Relaxed structures: I41/amd TiO2(101) on P-3m1 La2O3(0001)

4 cells of TiO2(101) on 6 of La2O3(0001), with [010] along [11-20]; the film is strained by +3.7% and −0.4% in the plane and −1.0% along its normal. The learned potential PET-MAD placed the film on the substrate, for up to three pairs of terminations. DFT then relaxed up to 6 Å on each side of the interface, with the rest of the substrate held and the rest of the film rigid, and the same atoms of each slab alone.

The strained slab of I41/amd TiO2(101) alone (96 O and 48 Ti atoms), relaxed in r2SCAN+rVV10:
144
Lattice="3.9241 0 0 0 20.3902 0 0 0 33.6" pbc="T T F"
O 2.954 4.045 6.976
O 0.989 9.143 6.976
O 2.931 14.241 6.976
O 0.985 19.34 6.976
O 0.983 1.974 7.682
O 2.947 7.071 7.682
O 0.979 12.169 7.683
O 2.94 17.267 7.682
Ti 2.942 2.443 7.832
Ti 0.989 7.543 7.831
Ti 2.954 12.64 7.831
Ti 0.967 17.737 7.832
O 2.94 0.494 8.318
O 0.973 5.59 8.318
O 2.932 10.689 8.318
O 0.988 15.787 8.318
Ti 1.007 0.172 8.383
Ti 3.015 5.266 8.383
Ti 1.044 10.366 8.384
Ti 2.872 15.463 8.384
O 2.961 3.372 9.338
O 1 8.47 9.338
O 2.93 13.568 9.338
O 0.978 18.664 9.338
O 0.981 0.535 10.396
O 2.933 5.634 10.396
O 0.973 10.732 10.396
O 2.947 15.829 10.396
Ti 2.891 3.836 11.216
Ti 0.927 8.933 11.216
Ti 2.987 14.031 11.217
Ti 0.986 19.127 11.217
O 0.98 3.478 11.321
O 2.942 8.576 11.321
O 0.979 13.673 11.321
O 2.942 18.77 11.322
O 2.936 1.997 11.892
O 0.972 7.096 11.893
O 2.946 12.193 11.893
O 0.981 17.289 11.893
Ti 0.981 1.678 11.992
Ti 2.943 6.776 11.992
Ti 0.981 11.873 11.992
Ti 2.943 16.971 11.992
O 2.942 4.897 12.741
O 0.98 9.994 12.741
O 2.942 15.092 12.741
O 0.98 20.19 12.741
O 0.983 1.978 13.89
O 2.945 7.076 13.89
O 0.983 12.174 13.89
O 2.945 17.271 13.89
Ti 0.984 0.1 14.638
Ti 2.946 5.197 14.638
Ti 0.984 10.295 14.638
Ti 2.946 15.392 14.638
O 0.981 4.863 14.763
O 2.942 9.961 14.763
O 0.981 15.058 14.763
O 2.942 20.156 14.763
O 2.944 3.404 15.351
O 0.982 8.502 15.351
O 2.944 13.599 15.351
O 0.982 18.697 15.351
Ti 0.981 3.071 15.474
Ti 2.943 8.168 15.474
Ti 0.981 13.266 15.474
Ti 2.943 18.364 15.474
O 0.98 1.192 16.222
O 2.942 6.29 16.222
O 0.98 11.387 16.222
O 2.942 16.485 16.222
O 0.983 3.371 17.372
O 2.945 8.469 17.372
O 0.983 13.566 17.372
O 2.945 18.664 17.372
Ti 0.984 1.492 18.119
Ti 2.946 6.59 18.119
Ti 0.984 11.688 18.119
Ti 2.946 16.785 18.119
O 2.942 1.158 18.244
O 0.981 6.256 18.244
O 2.942 11.353 18.244
O 0.981 16.451 18.244
O 2.944 4.797 18.832
O 0.982 9.895 18.832
O 2.944 14.992 18.832
O 0.982 20.09 18.832
Ti 0.981 4.464 18.955
Ti 2.943 9.561 18.955
Ti 0.981 14.659 18.955
Ti 2.943 19.756 18.955
O 0.98 2.585 19.703
O 2.942 7.682 19.703
O 0.98 12.78 19.703
O 2.942 17.877 19.703
O 0.983 4.764 20.853
O 2.945 9.861 20.853
O 0.983 14.959 20.853
O 2.945 20.056 20.853
Ti 0.984 2.885 21.6
Ti 2.946 7.983 21.6
Ti 0.984 13.08 21.6
Ti 2.946 18.178 21.6
O 2.942 2.551 21.725
O 0.981 7.649 21.725
O 2.942 12.746 21.725
O 0.981 17.844 21.725
O 0.981 1.08 22.267
O 2.943 6.178 22.267
O 0.981 11.275 22.267
O 2.943 16.373 22.267
Ti 2.952 0.722 22.377
Ti 0.99 5.82 22.377
Ti 2.952 10.918 22.377
Ti 0.99 16.015 22.377
O 0.98 4.019 23.199
O 2.942 9.117 23.199
O 0.98 14.214 23.199
O 2.942 19.312 23.199
O 2.939 1.178 24.256
O 0.977 6.276 24.256
O 2.939 11.373 24.256
O 0.977 16.471 24.256
Ti 0.973 4.392 25.221
Ti 2.935 9.489 25.221
Ti 0.973 14.587 25.221
Ti 2.935 19.684 25.221
O 2.943 4.064 25.278
O 0.981 9.162 25.278
O 2.943 14.259 25.278
O 0.981 19.357 25.278
Ti 2.94 2.12 25.752
Ti 0.978 7.217 25.752
Ti 2.94 12.315 25.752
Ti 0.978 17.412 25.752
O 0.98 2.577 25.919
O 2.942 7.675 25.919
O 0.98 12.772 25.919
O 2.942 17.87 25.919
O 2.939 0.511 26.62
O 0.977 5.608 26.62
O 2.939 10.706 26.62
O 0.977 15.803 26.62
